Relaxed point defects in Mg4CdSe5 (I-4)

Each is one defect in a periodic cell, named by the atoms that it adds and removes. Nearby atoms may have rearranged, and its site needn't be the most stable one. Unless it was free, the lattice is the bulk crystal's, which may come from another functional.

One Se vacancy (Cd6Mg24Se29), relaxed in r2SCAN+rVV10:
59
Lattice="4.712 4.712 8.9426 -4.712 -4.712 8.9426 9.4239 -9.4239 17.8852" pbc="T T T"
Se 0.968 -1.92 4.431
Se 3.745 -2.746 7.408
Se 1.887 1.011 7.524
Cd 4.693 -4.687 8.937
Mg -0.934 -2.862 8.944
Mg 2.837 -0.908 8.958
Se 0.962 -1.911 10.406
Se 4.763 -0.005 10.401
Se -2.812 -3.712 10.484
Mg -1.872 -5.634 11.921
Mg 3.794 1.849 11.905
Mg 1.895 -3.755 11.95
Mg 5.616 -1.881 11.952
Se -0.032 -4.65 13.425
Se 3.84 -2.988 13.418
Se 1.979 0.903 13.474
Cd 5.048 -5.391 14.376
Mg 0.962 -6.508 14.933
Mg -0.992 -2.766 14.91
Mg 2.913 -1.075 14.884
Mg 6.593 0.94 14.908
Se 2.942 -5.66 16.3
Se 6.539 -3.869 16.301
Se 0.969 -1.932 16.343
Se 8.441 -7.458 16.371
Se 4.727 -0.024 16.395
Mg 1.948 -3.821 17.808
Mg 5.666 -1.971 17.806
Mg 3.738 -7.497 17.88
Mg 7.539 -5.575 17.907
Se 5.68 -6.634 19.345
Se 3.749 -2.772 19.323
Se 1.912 -8.463 19.441
Se 7.476 -0.975 19.404
Se 9.407 -4.616 19.456
Mg 6.549 -8.492 20.88
Mg 10.333 -6.552 20.883
Cd 4.718 -4.69 20.87
Mg 2.726 -10.328 20.987
Mg 8.501 -2.724 20.954
Se 8.425 -7.49 22.325
Se 4.684 -9.464 22.388
Se 2.796 -5.683 22.402
Se 6.651 -3.691 22.421
Mg 5.678 -11.344 23.85
Cd 9.412 -9.423 23.856
Mg 3.73 -7.578 23.879
Mg 7.524 -5.634 23.856
Mg 11.218 -3.615 23.884
Se 5.659 -6.636 25.301
Se 9.395 -4.674 25.341
Se 7.486 -10.389 25.409
Cd 14.122 -4.724 26.822
Mg 6.567 -8.468 26.854
Mg 10.303 -6.549 26.868
Se 8.377 -7.444 28.37
Se 12.192 -5.687 28.375
Cd 9.424 -9.409 29.835
Se 7.422 -10.257 31.374
